Relaxed structures from a DFT study of La in place of Hf paired with a vacancy of O at the 180° domain wall on (110) in polar orthorhombic (Pca21) Hf0.5Zr0.5O2

They can include metastable forms and reference structures, such as a clean host or a free molecule. Learned potentials proposed many of the starting structures, and made any amorphous part.

The defect with the wall at one place (Hf35LaO143Zr36, charge +1), relaxed in r2SCAN+rVV10:
215
Lattice="10.1258 0 0 5.0629 7.2776 0 0.0004 -2.2373 32.5797" pbc="T T T"
O 2.222 1.995 0.048
O 7.284 1.996 0.048
Zr 7.673 3.922 0.742
Zr 12.737 3.922 0.741
Zr 2.419 0.135 0.854
Zr 7.481 0.136 0.853
O 4.583 2.884 1.037
O 9.645 2.882 1.039
O 6.312 5.608 1.03
O 11.375 5.609 1.031
O 8.853 5.649 1.124
O 13.916 5.65 1.123
O 3.747 0.568 2.466
O 8.81 0.568 2.466
O 6.987 3.254 2.529
O 12.05 3.255 2.528
O 1.206 0.594 2.636
O 6.269 0.594 2.636
Hf 5.033 6.078 2.761
Hf 10.096 6.078 2.762
Hf 5.053 2.296 2.914
Hf 10.116 2.296 2.916
O 4.429 4.239 3.408
O 9.492 4.239 3.409
O 6.925 5.745 3.755
O 11.988 5.745 3.755
Zr 2.51 0.443 4.335
Zr 7.573 0.444 4.334
Zr 7.582 3.955 4.454
Zr 12.645 3.954 4.453
O 3.788 2.112 4.635
O 8.85 2.112 4.636
O 6.306 2.225 4.715
O 11.369 2.224 4.715
O 9.429 6.652 4.666
O 14.492 6.652 4.666
O 3.782 4.305 6.122
O 8.844 4.306 6.123
O 1.818 -0.171 6.16
O 6.88 -0.17 6.16
O 6.295 4.425 6.195
O 11.358 4.424 6.194
Hf 5.046 2.584 6.379
Hf 10.109 2.584 6.379
Hf 5.03 6.088 6.51
Hf 10.092 6.088 6.511
O 4.393 0.775 7.033
O 9.457 0.776 7.034
O 6.938 2.281 7.375
O 12.001 2.28 7.374
Zr 7.563 4.233 7.925
Zr 12.626 4.233 7.923
Zr 2.474 0.46 8.073
Zr 7.537 0.46 8.073
O 8.791 5.941 8.194
O 13.854 5.941 8.193
O 4.456 3.235 8.294
O 9.519 3.236 8.296
O 6.24 5.962 8.381
O 11.303 5.961 8.379
O 1.207 0.889 9.708
O 6.269 0.888 9.707
O 3.76 0.937 9.805
O 8.823 0.938 9.807
O 7.081 3.591 9.786
O 12.143 3.588 9.783
Hf 9.971 6.408 9.974
Hf 15.033 6.409 9.975
Hf 5.107 2.613 10.106
Hf 10.171 2.613 10.106
O 4.737 4.538 10.736
O 9.807 4.538 10.742
O 7.91 6.132 10.867
O 12.966 6.133 10.864
Zr 2.458 0.784 11.531
Zr 7.52 0.787 11.531
Zr 12.767 4.274 11.648
Zr 7.706 4.273 11.652
O 3.817 2.469 11.844
O 8.88 2.47 11.848
O 0.482 -0.255 11.852
O 5.539 -0.252 11.854
O 6.34 2.507 11.944
O 11.403 2.507 11.946
O 3.122 0.113 13.346
O 8.193 0.117 13.339
O 6.372 4.704 13.28
O 11.431 4.71 13.282
O 13.973 4.734 13.444
O 8.911 4.735 13.458
Hf 5.083 2.942 13.56
Hf 10.15 2.948 13.557
Hf 5.052 -0.834 13.71
Hf 10.122 -0.842 13.711
O 5.677 1.105 14.23
O 10.736 1.103 14.234
O 3.183 2.605 14.568
O 8.255 2.617 14.584
Zr 7.589 4.586 15.138
Zr 12.668 4.583 15.126
Zr 2.513 0.824 15.248
Zr 7.602 0.825 15.242
O 1.249 -1.033 15.453
O 6.321 -1.015 15.456
O 3.781 -0.91 15.547
O 8.86 -0.919 15.536
O 5.703 3.545 15.482
O 10.808 3.513 15.485
O 11.39 1.132 16.939
O 6.359 1.279 16.887
O 3.812 1.266 17.045
O 8.895 1.259 17.02
O 8.252 3.98 16.989
O 13.336 3.963 16.955
Hf 5.089 -0.503 17.138
Hf 10.124 -0.573 17.181
Hf 5.069 2.952 17.324
Hf 10.109 2.951 17.302
O 10.767 4.925 17.846
O 5.742 4.884 17.869
O 8.292 -0.885 18.25
O 3.318 -0.876 18.389
Zr 2.49 1.099 18.757
Zr 7.649 1.085 18.757
O 5.842 0.149 18.943
Zr 7.597 4.588 18.92
Zr 12.6 4.602 18.854
O 11.337 2.738 19.015
O 10.731 0.05 19.124
O 6.291 2.758 19.224
O 3.764 2.899 19.159
O 8.858 2.861 19.156
O 11.444 4.732 20.611
O 6.289 5.053 20.599
O 8.141 0.491 20.681
O 2.967 0.606 20.653
O 13.902 5.103 20.694
La 5.018 -0.581 20.834
Hf 4.967 3.474 20.766
O 8.764 4.867 20.76
Hf 10.09 3.162 20.851
Hf 10.136 -0.498 20.983
O 10.684 1.393 21.589
O 3.32 2.892 21.942
O 8.291 2.826 21.984
Zr 7.577 4.812 22.504
Zr 12.618 4.843 22.493
Zr 2.507 1.103 22.619
O 1.257 -0.756 22.723
Zr 7.793 1.042 22.744
O 5.792 3.556 22.675
O 6.394 -0.625 22.784
O 10.827 3.773 22.809
O 8.937 -0.681 22.854
O 3.748 -0.61 22.908
O 6.366 1.442 24.237
O 11.411 1.418 24.288
O 8.339 4.236 24.283
O 13.392 4.246 24.264
O 3.837 1.533 24.38
O 8.938 1.514 24.425
Hf 5.088 -0.295 24.508
Hf 10.196 -0.328 24.544
Hf 5.099 3.188 24.635
Hf 10.18 3.224 24.67
O 5.826 5.119 25.029
O 10.856 5.168 25.111
O 8.332 -0.62 25.545
O 3.257 -0.619 25.581
Zr 2.582 1.339 26.125
Zr 7.625 1.338 26.149
Zr 7.651 4.854 26.234
Zr 12.705 4.864 26.229
O 10.869 0.23 26.45
O 5.786 0.274 26.433
O 6.359 3.024 26.352
O 11.432 3.029 26.372
O 3.857 3.145 26.452
O 8.913 3.14 26.476
O 8.342 0.738 27.933
O 3.286 0.754 27.937
O 6.359 5.188 27.868
O 11.425 5.205 27.875
O 8.912 5.328 27.97
O 13.974 5.33 27.96
Hf 5.095 3.48 28.151
Hf 10.165 3.485 28.161
Hf 5.116 -0.288 28.286
Hf 10.182 -0.296 28.296
O 5.777 1.682 28.774
O 10.828 1.677 28.779
O 8.275 3.177 29.137
O 13.333 3.182 29.13
Zr 7.641 5.128 29.705
Zr 12.704 5.134 29.704
Zr 2.607 1.362 29.86
Zr 7.67 1.361 29.866
O 1.356 -0.437 29.953
O 6.416 -0.432 29.953
O 3.905 -0.41 30.146
O 8.968 -0.412 30.15
O 5.681 4.138 30.055
O 10.75 4.138 30.06
O 3.87 1.795 31.471
O 8.933 1.793 31.476
O 8.118 4.495 31.549
O 13.181 4.495 31.549
O 6.379 1.842 31.57
O 11.442 1.841 31.571
Hf 5.23 0.035 31.758
Hf 10.295 0.036 31.762
Hf 5.027 3.516 31.884
Hf 10.091 3.514 31.887
O 0.332 -1.838 32.498
O 5.393 -1.838 32.498

The defect with the wall at one place (Hf35LaO143Zr36, charge +1), relaxed in r2SCAN+rVV10:
215
Lattice="10.1258 0 0 5.0629 7.2776 0 0.0004 -2.2373 32.5797" pbc="T T T"
O 2.266 2.02 0.021
O 7.335 2.021 0.018
Zr 12.779 3.95 0.687
Zr 7.717 3.952 0.686
Zr 2.468 0.16 0.807
Zr 7.532 0.161 0.803
O 4.63 2.91 1.007
O 9.698 2.913 1.009
O 6.357 5.635 1.003
O 11.421 5.633 0.999
O 8.897 5.671 1.099
O 13.96 5.672 1.1
O 3.802 0.592 2.435
O 8.868 0.598 2.437
O 7.044 3.281 2.494
O 12.116 3.278 2.501
O 1.263 0.623 2.613
O 6.326 0.622 2.599
Hf 5.088 6.113 2.712
Hf 10.154 6.107 2.715
Hf 5.115 2.323 2.865
Hf 10.185 2.331 2.864
O 4.502 4.268 3.388
O 9.56 4.269 3.385
O 6.982 5.782 3.739
O 12.054 5.77 3.722
Zr 2.586 0.474 4.293
Zr 7.631 0.47 4.28
Zr 7.635 3.99 4.397
Zr 12.724 3.988 4.403
O 3.862 2.132 4.607
O 8.916 2.15 4.61
O 9.534 6.709 4.637
O 14.555 6.678 4.639
O 6.377 2.246 4.691
O 11.456 2.255 4.702
O 8.878 4.444 6.042
O 1.922 -0.133 6.144
O 6.963 -0.15 6.11
O 3.847 4.298 6.094
O 6.342 4.424 6.175
O 11.424 4.431 6.2
Hf 5.113 2.593 6.336
Hf 10.148 2.662 6.293
Hf 5.128 6.116 6.456
Hf 10.168 6.117 6.479
O 4.431 0.771 7.023
O 9.533 0.812 7
O 6.944 2.28 7.405
O 11.919 2.289 7.543
Zr 7.588 4.25 7.912
Zr 12.747 4.265 7.912
Zr 7.7 0.489 8.009
Zr 2.577 0.476 8.075
O 9.394 3.313 8.097
O 14.025 5.903 8.17
O 4.505 3.214 8.279
O 6.379 6.027 8.311
O 11.473 6.064 8.313
O 8.946 5.923 8.379
O 8.855 0.62 9.766
O 3.884 0.94 9.753
O 6.397 0.99 9.849
O 7.097 3.657 9.836
O 12.268 3.773 9.808
Hf 5.207 -0.638 9.921
O 1.409 0.755 9.915
La 10.217 2.585 9.989
Hf 5.147 6.327 10.005
Hf 5.101 2.667 10.138
O 4.554 4.558 10.744
O 6.946 5.992 11.139
O 11.917 6.057 11.097
Zr 7.681 0.731 11.649
Zr 2.596 0.7 11.659
O 4.382 -0.555 11.83
Zr 12.729 4.268 11.774
O 3.853 2.41 11.877
O 8.843 2.54 11.94
Zr 7.443 4.207 11.899
O 9.473 -0.338 11.964
O 6.299 2.485 12.009
O 11.489 2.555 12.063
O 1.835 0.124 13.438
O 6.908 0.135 13.419
O 8.87 4.608 13.392
O 13.951 4.584 13.443
O 11.399 4.699 13.535
O 6.298 4.679 13.581
Hf 5.04 2.838 13.699
Hf 10.149 2.871 13.663
Hf 5.075 -0.924 13.79
Hf 10.12 -0.888 13.825
O 4.348 1.007 14.184
O 9.444 1.057 14.266
O 6.905 2.546 14.701
O 11.98 2.547 14.736
Zr 7.612 4.504 15.304
Zr 12.655 4.505 15.28
Zr 2.523 0.742 15.389
Zr 7.594 0.752 15.384
O 8.878 6.19 15.507
O 13.931 6.195 15.527
O 1.261 -0.972 15.631
O 6.317 -0.966 15.607
O 4.368 3.396 15.605
O 9.451 3.44 15.588
O 3.816 1.076 17.023
O 8.876 1.094 17.03
O 6.326 1.218 17.116
O 11.388 1.216 17.125
O 6.895 3.904 17.088
O 11.951 3.92 17.092
Hf 5.08 -0.632 17.306
Hf 10.136 -0.627 17.316
Hf 10.121 2.878 17.441
Hf 5.055 2.87 17.451
O 4.41 4.843 17.934
O 9.46 4.848 17.929
O 1.899 -0.935 18.292
O 6.968 -0.93 18.285
Zr 2.534 1.017 18.86
Zr 7.597 1.022 18.859
Zr 7.567 4.527 19.022
Zr 12.631 4.528 19.016
O 3.756 2.729 19.108
O 8.821 2.734 19.108
O 4.494 0.026 19.21
O 9.55 0.026 19.215
O 6.27 2.754 19.305
O 11.333 2.756 19.301
O 6.305 4.96 20.631
O 11.368 4.961 20.626
O 2.056 0.384 20.704
O 7.12 0.384 20.704
O 8.859 5.008 20.725
O 13.922 5.007 20.727
Hf 4.943 3.202 20.917
Hf 10.008 3.201 20.913
Hf 5.148 -0.596 21.039
Hf 10.21 -0.597 21.042
O 4.78 1.328 21.653
O 9.844 1.328 21.653
O 7.954 2.925 21.782
O 13.016 2.924 21.783
Zr 7.565 4.851 22.477
Zr 12.626 4.851 22.477
Zr 2.693 1.064 22.589
Zr 7.756 1.065 22.588
O 3.863 -0.741 22.765
O 8.925 -0.74 22.766
O 5.593 3.811 22.773
O 10.655 3.813 22.772
O 1.322 -0.699 22.859
O 6.385 -0.699 22.858
O 6.428 1.496 24.201
O 11.491 1.496 24.201
O 8.251 4.183 24.264
O 13.314 4.184 24.263
O 3.906 1.523 24.371
O 8.969 1.523 24.371
Hf 5.142 -0.271 24.496
Hf 10.205 -0.271 24.497
Hf 10.185 3.225 24.649
Hf 5.122 3.225 24.651
O 5.747 5.168 25.143
O 10.81 5.168 25.142
O 3.251 -0.604 25.49
O 8.313 -0.604 25.49
Zr 2.602 1.372 26.07
Zr 7.665 1.372 26.07
Zr 7.656 4.883 26.189
Zr 12.718 4.883 26.188
O 5.809 0.303 26.401
O 10.872 0.302 26.401
O 6.388 3.04 26.37
O 11.45 3.04 26.369
O 3.869 3.153 26.45
O 8.932 3.153 26.45
O 3.295 0.758 27.895
O 8.358 0.758 27.895
O 6.394 5.233 27.858
O 11.456 5.233 27.857
O 8.943 5.353 27.929
O 14.006 5.352 27.929
Hf 5.129 3.512 28.114
Hf 10.192 3.512 28.114
Hf 5.145 -0.261 28.245
Hf 10.209 -0.262 28.245
O 5.782 1.704 28.768
O 10.845 1.703 28.767
O 8.3 3.208 29.11
O 13.363 3.208 29.109
Zr 7.675 5.161 29.66
Zr 12.738 5.161 29.658
Zr 2.638 1.388 29.808
Zr 7.701 1.388 29.808
O 1.384 -0.409 29.928
O 6.447 -0.409 29.927
O 5.718 4.164 30.03
O 10.781 4.163 30.029
O 3.935 -0.388 30.115
O 8.998 -0.388 30.114
O 3.905 1.816 31.442
O 8.969 1.815 31.442
O 6.415 1.866 31.541
O 11.478 1.864 31.54
O 8.157 4.518 31.52
O 13.221 4.516 31.517
Hf 5.268 0.059 31.71
Hf 10.33 0.058 31.709
Hf 5.067 3.541 31.841
Hf 10.13 3.54 31.841
O 0.369 -1.812 32.476
O 5.438 -1.812 32.471

The defect with the wall at one place (Hf35LaO143Zr36, charge +1), relaxed in r2SCAN+rVV10:
215
Lattice="10.1258 0 0 5.0629 7.2776 0 0.0004 -2.2373 32.5797" pbc="T T T"
O 2.214 2.002 0.042
O 7.277 2.002 0.042
Zr 7.665 3.93 0.726
Zr 12.728 3.93 0.726
Zr 2.41 0.142 0.84
Zr 7.473 0.142 0.839
O 4.575 2.891 1.029
O 9.638 2.891 1.029
O 6.303 5.615 1.023
O 11.366 5.615 1.023
O 8.844 5.656 1.117
O 13.907 5.656 1.117
O 3.738 0.575 2.459
O 8.801 0.575 2.459
O 6.981 3.262 2.52
O 12.044 3.261 2.52
O 1.197 0.602 2.629
O 6.26 0.602 2.628
Hf 5.025 6.086 2.747
Hf 10.088 6.087 2.747
Hf 5.047 2.305 2.901
Hf 10.11 2.305 2.901
O 4.423 4.247 3.404
O 9.486 4.248 3.404
O 6.917 5.754 3.749
O 11.979 5.753 3.749
Zr 2.502 0.452 4.321
Zr 7.566 0.452 4.32
Zr 7.576 3.963 4.437
Zr 12.638 3.963 4.438
O 3.782 2.118 4.627
O 8.845 2.119 4.627
O 6.3 2.232 4.707
O 11.363 2.232 4.708
O 9.42 6.659 4.658
O 14.484 6.659 4.658
O 3.772 4.312 6.116
O 8.836 4.313 6.115
O 1.811 -0.164 6.153
O 6.873 -0.164 6.151
O 6.286 4.431 6.186
O 11.349 4.431 6.188
Hf 5.038 2.591 6.362
Hf 10.1 2.592 6.364
Hf 5.023 6.096 6.497
Hf 10.085 6.097 6.497
O 4.387 0.784 7.028
O 9.449 0.782 7.025
O 6.928 2.288 7.368
O 11.99 2.287 7.371
Zr 7.555 4.242 7.908
Zr 12.617 4.241 7.91
Zr 2.468 0.467 8.061
Zr 7.531 0.468 8.057
O 8.787 5.947 8.188
O 13.849 5.946 8.186
O 4.447 3.242 8.286
O 9.508 3.238 8.288
O 6.234 5.97 8.374
O 11.299 5.97 8.372
O 1.204 0.888 9.707
O 6.266 0.896 9.702
O 3.755 0.945 9.798
O 8.818 0.939 9.792
O 7.067 3.601 9.771
O 12.133 3.586 9.773
Hf 9.97 6.42 9.961
Hf 15.025 6.412 9.965
Hf 5.099 2.62 10.086
Hf 10.167 2.614 10.091
O 4.722 4.541 10.734
O 9.805 4.546 10.724
O 12.947 6.136 10.848
O 7.902 6.147 10.858
Zr 2.45 0.787 11.527
Zr 7.522 0.787 11.516
Zr 7.715 4.287 11.625
Zr 12.75 4.278 11.629
O 3.8 2.47 11.837
O 8.879 2.467 11.834
O 0.436 -0.224 11.854
O 5.529 -0.236 11.852
O 6.346 2.52 11.935
O 11.398 2.496 11.947
O 6.399 4.814 13.204
O 8.17 0.102 13.333
O 11.426 4.685 13.262
O 3.102 0.131 13.368
O 8.927 4.724 13.425
O 13.966 4.725 13.44
Hf 5.091 2.983 13.501
Hf 10.134 2.925 13.552
Hf 5.035 -0.836 13.7
Hf 10.117 -0.848 13.711
O 5.657 1.129 14.255
O 10.747 1.078 14.272
O 8.266 2.591 14.586
O 3.278 2.601 14.723
Zr 7.643 4.575 15.122
Zr 12.611 4.593 15.12
Zr 7.529 0.809 15.223
Zr 2.515 0.796 15.288
O 5.83 3.651 15.281
O 11.331 6.217 15.418
O 3.786 -0.929 15.532
O 8.822 -0.897 15.531
O 10.731 3.539 15.473
O 1.224 -1.046 15.623
O 6.379 0.952 16.984
O 11.349 1.269 16.971
O 8.133 3.973 17.038
O 13.085 4.086 17.014
Hf 10.027 -0.313 17.135
O 3.699 1.083 17.124
O 8.835 1.316 17.056
Hf 5.025 -0.623 17.22
La 5.02 2.91 17.19
Hf 10.135 2.99 17.346
O 10.672 4.878 17.955
O 3.221 -0.961 18.35
O 8.378 -0.898 18.307
Zr 2.514 1.027 18.869
Zr 7.555 1.056 18.86
O 10.85 -0.224 19.044
Zr 12.63 4.591 18.98
O 11.382 2.734 19.088
O 6.393 2.865 19.143
Zr 7.793 4.532 19.106
O 5.763 -0.017 19.177
O 8.937 2.808 19.214
O 3.749 2.882 19.267
O 3.277 0.45 20.65
O 8.329 0.458 20.632
O 6.363 4.933 20.593
O 11.408 4.909 20.648
O 13.962 5.022 20.747
O 8.936 5.003 20.792
Hf 5.089 3.195 20.869
Hf 10.197 3.161 20.907
Hf 5.115 -0.562 21.036
Hf 10.159 -0.597 20.999
O 10.894 1.331 21.394
O 5.8 1.381 21.473
O 3.267 2.865 21.949
O 8.341 2.864 21.914
Zr 7.622 4.83 22.51
Zr 12.706 4.83 22.487
Zr 2.586 1.071 22.603
Zr 7.641 1.081 22.598
O 1.296 -0.761 22.713
O 6.37 -0.756 22.735
O 3.852 -0.635 22.848
O 8.921 -0.631 22.823
O 10.877 3.71 22.808
O 5.792 3.756 22.79
O 6.362 1.416 24.25
O 11.422 1.398 24.243
O 8.348 4.242 24.278
O 13.417 4.26 24.282
O 3.846 1.533 24.372
O 8.909 1.534 24.361
Hf 5.112 -0.304 24.526
Hf 10.168 -0.309 24.516
Hf 5.113 3.205 24.648
Hf 10.18 3.197 24.658
O 5.808 5.161 25.102
O 10.858 5.157 25.108
O 3.266 -0.617 25.545
O 8.324 -0.612 25.538
Zr 2.58 1.341 26.104
Zr 7.643 1.347 26.102
Zr 7.645 4.864 26.229
Zr 12.707 4.865 26.224
O 5.792 0.272 26.438
O 10.85 0.272 26.433
O 6.369 3.03 26.355
O 11.435 3.025 26.355
O 3.853 3.141 26.461
O 8.916 3.139 26.465
O 3.273 0.749 27.922
O 8.335 0.749 27.921
O 6.361 5.205 27.87
O 11.424 5.204 27.871
O 8.911 5.335 27.958
O 13.974 5.337 27.954
Hf 5.096 3.49 28.144
Hf 10.16 3.491 28.148
Hf 5.114 -0.281 28.277
Hf 10.176 -0.28 28.275
O 5.76 1.689 28.779
O 10.823 1.689 28.778
O 8.269 3.19 29.129
O 13.332 3.19 29.127
Zr 7.636 5.142 29.694
Zr 12.701 5.142 29.692
Zr 2.601 1.37 29.845
Zr 7.664 1.369 29.844
O 1.347 -0.426 29.946
O 6.41 -0.427 29.947
O 3.897 -0.403 30.14
O 8.96 -0.404 30.139
O 5.678 4.148 30.051
O 10.742 4.147 30.053
O 3.861 1.8 31.466
O 8.924 1.8 31.466
O 8.111 4.502 31.543
O 13.174 4.502 31.542
O 6.372 1.849 31.562
O 11.435 1.849 31.562
Hf 5.224 0.043 31.746
Hf 10.287 0.043 31.745
Hf 5.02 3.522 31.872
Hf 10.083 3.522 31.873
O 0.324 -1.831 32.492
O 5.387 -1.831 32.492

The defect with the wall at one place (Hf35LaO143Zr36, charge +1), relaxed in r2SCAN+rVV10:
215
Lattice="10.1258 0 0 5.0629 7.2776 0 0.0004 -2.2373 32.5797" pbc="T T T"
O 2.22 2.002 0.043
O 7.283 2.002 0.043
Zr 7.67 3.929 0.728
Zr 12.732 3.928 0.729
Zr 2.413 0.141 0.84
Zr 7.476 0.14 0.839
O 4.581 2.891 1.029
O 9.644 2.891 1.029
O 6.307 5.613 1.024
O 11.37 5.613 1.024
O 8.847 5.655 1.116
O 13.91 5.655 1.115
O 3.741 0.576 2.455
O 8.803 0.577 2.454
O 6.981 3.261 2.523
O 12.045 3.261 2.523
O 1.198 0.602 2.631
O 6.261 0.602 2.631
Hf 5.024 6.086 2.747
Hf 10.087 6.087 2.748
Hf 5.047 2.306 2.902
Hf 10.11 2.306 2.902
O 4.417 4.247 3.404
O 9.48 4.247 3.404
O 6.908 5.749 3.752
O 11.97 5.749 3.753
Zr 2.501 0.453 4.321
Zr 7.565 0.454 4.319
Zr 7.573 3.966 4.441
Zr 12.636 3.967 4.443
O 3.777 2.121 4.626
O 8.84 2.121 4.626
O 6.295 2.242 4.714
O 11.357 2.244 4.716
O 9.414 6.653 4.653
O 14.476 6.654 4.651
O 1.804 -0.15 6.134
O 6.864 -0.153 6.134
O 3.763 4.313 6.125
O 8.827 4.313 6.127
O 6.279 4.426 6.216
O 11.342 4.427 6.224
Hf 5.019 2.592 6.362
Hf 10.084 2.593 6.366
Hf 5.017 6.102 6.495
Hf 10.08 6.102 6.499
O 4.351 0.774 6.999
O 9.412 0.775 6.996
O 6.865 2.283 7.407
O 11.929 2.282 7.408
Zr 7.542 4.245 7.935
Zr 12.605 4.244 7.944
Zr 2.48 0.484 8.063
Zr 7.542 0.482 8.055
O 8.819 5.922 8.228
O 13.882 5.923 8.219
O 4.33 3.165 8.294
O 9.391 3.164 8.302
O 6.271 6.033 8.321
O 11.332 6.033 8.332
O 3.742 0.828 9.75
O 8.802 0.817 9.743
O 6.256 0.95 9.816
O 1.193 0.956 9.817
O 6.841 3.641 9.771
O 11.905 3.631 9.779
Hf 5.016 6.386 9.979
Hf 10.069 6.397 9.986
Hf 4.991 2.619 10.115
Hf 10.061 2.611 10.12
O 4.348 4.586 10.634
O 9.434 4.586 10.654
O 6.925 6.102 10.961
O 11.948 6.087 11
Zr 7.527 0.757 11.529
Zr 2.456 0.754 11.552
Zr 7.519 4.276 11.652
Zr 12.551 4.268 11.679
O 3.692 2.471 11.812
O 8.755 2.462 11.823
O 4.41 -0.235 11.943
O 9.5 -0.234 11.915
O 6.219 2.489 11.992
O 11.267 2.489 12.02
O 6.257 4.757 13.238
O 1.977 0.126 13.436
O 7.021 0.075 13.389
O 8.785 4.701 13.417
O 11.286 4.668 13.354
O 13.822 4.761 13.353
Hf 4.882 2.958 13.544
Hf 9.922 2.933 13.587
Hf 5.066 -0.893 13.736
Hf 10.104 -0.876 13.724
O 9.66 1.063 14.353
O 4.794 1.107 14.452
O 2.803 2.638 14.499
O 7.668 2.669 14.582
Zr 7.406 4.629 15.124
Zr 12.557 4.568 15.15
Zr 7.607 0.761 15.227
Zr 2.669 0.786 15.295
O 5.273 3.95 15.287
O 3.778 -1.048 15.472
O 8.816 -1.006 15.491
O 10.422 3.554 15.498
O 6.278 -1.052 15.565
O 1.227 -0.889 15.618
O 11.481 1.269 16.928
O 6.471 1.004 16.977
O 12.802 3.849 17.028
Hf 10.073 -0.308 17.115
O 3.816 1.075 17.137
O 8.938 1.349 17.083
O 7.407 4.109 17.102
Hf 5.084 -0.614 17.242
La 5.127 2.953 17.247
Hf 10.35 2.937 17.396
O 10.597 4.855 18.021
O 8.446 -0.995 18.232
O 3.276 -0.95 18.355
Zr 7.62 1.082 18.843
Zr 2.603 1.013 18.858
O 10.883 -0.184 19.02
Zr 12.643 4.583 19
O 8.986 2.873 19.11
Zr 7.771 4.547 19.091
O 5.847 -0.044 19.169
O 11.455 2.684 19.192
O 6.451 2.764 19.279
O 3.816 2.916 19.253
O 3.308 0.455 20.65
O 8.368 0.46 20.602
O 6.369 4.939 20.573
O 11.431 4.897 20.651
O 8.957 5.004 20.815
O 13.979 5.023 20.764
Hf 5.114 3.179 20.898
Hf 10.202 3.158 20.913
Hf 5.14 -0.575 21.033
Hf 10.184 -0.592 20.99
O 10.882 1.325 21.443
O 5.788 1.354 21.524
O 3.278 2.857 21.949
O 8.339 2.851 21.886
Zr 7.649 4.83 22.51
Zr 12.727 4.824 22.49
Zr 2.601 1.066 22.61
Zr 7.655 1.073 22.6
O 1.318 -0.774 22.71
O 6.392 -0.772 22.734
O 8.939 -0.628 22.816
O 10.887 3.705 22.806
O 5.817 3.754 22.797
O 3.87 -0.636 22.851
O 11.443 1.391 24.25
O 6.385 1.407 24.253
O 8.368 4.235 24.274
O 13.439 4.255 24.284
O 3.865 1.53 24.375
O 8.926 1.532 24.357
Hf 5.128 -0.308 24.526
Hf 10.183 -0.314 24.513
Hf 5.131 3.201 24.653
Hf 10.199 3.192 24.659
O 5.825 5.158 25.105
O 10.876 5.152 25.108
O 3.283 -0.622 25.545
O 8.34 -0.616 25.534
Zr 2.595 1.337 26.107
Zr 7.66 1.342 26.102
Zr 7.661 4.86 26.23
Zr 12.723 4.862 26.226
O 5.807 0.268 26.439
O 10.862 0.268 26.433
O 6.386 3.025 26.356
O 11.452 3.022 26.357
O 3.869 3.138 26.463
O 8.932 3.134 26.463
O 3.285 0.744 27.924
O 8.346 0.745 27.922
O 6.375 5.201 27.87
O 11.437 5.2 27.871
O 8.924 5.332 27.958
O 13.986 5.333 27.954
Hf 5.109 3.487 28.147
Hf 10.172 3.488 28.149
Hf 5.126 -0.284 28.278
Hf 10.188 -0.283 28.275
O 5.77 1.686 28.78
O 10.834 1.686 28.778
O 8.279 3.187 29.128
O 13.342 3.187 29.127
Zr 7.647 5.14 29.694
Zr 12.711 5.14 29.693
Zr 2.611 1.367 29.847
Zr 7.674 1.367 29.845
O 1.358 -0.429 29.946
O 6.421 -0.43 29.947
O 3.907 -0.406 30.14
O 8.97 -0.406 30.139
O 5.687 4.146 30.052
O 10.751 4.144 30.053
O 3.868 1.798 31.467
O 8.931 1.798 31.466
O 8.118 4.501 31.543
O 13.181 4.502 31.542
O 6.379 1.847 31.562
O 11.442 1.847 31.563
Hf 5.232 0.041 31.747
Hf 10.294 0.041 31.746
Hf 5.026 3.52 31.873
Hf 10.089 3.52 31.874
O 0.331 -1.832 32.492
O 5.394 -1.832 32.492
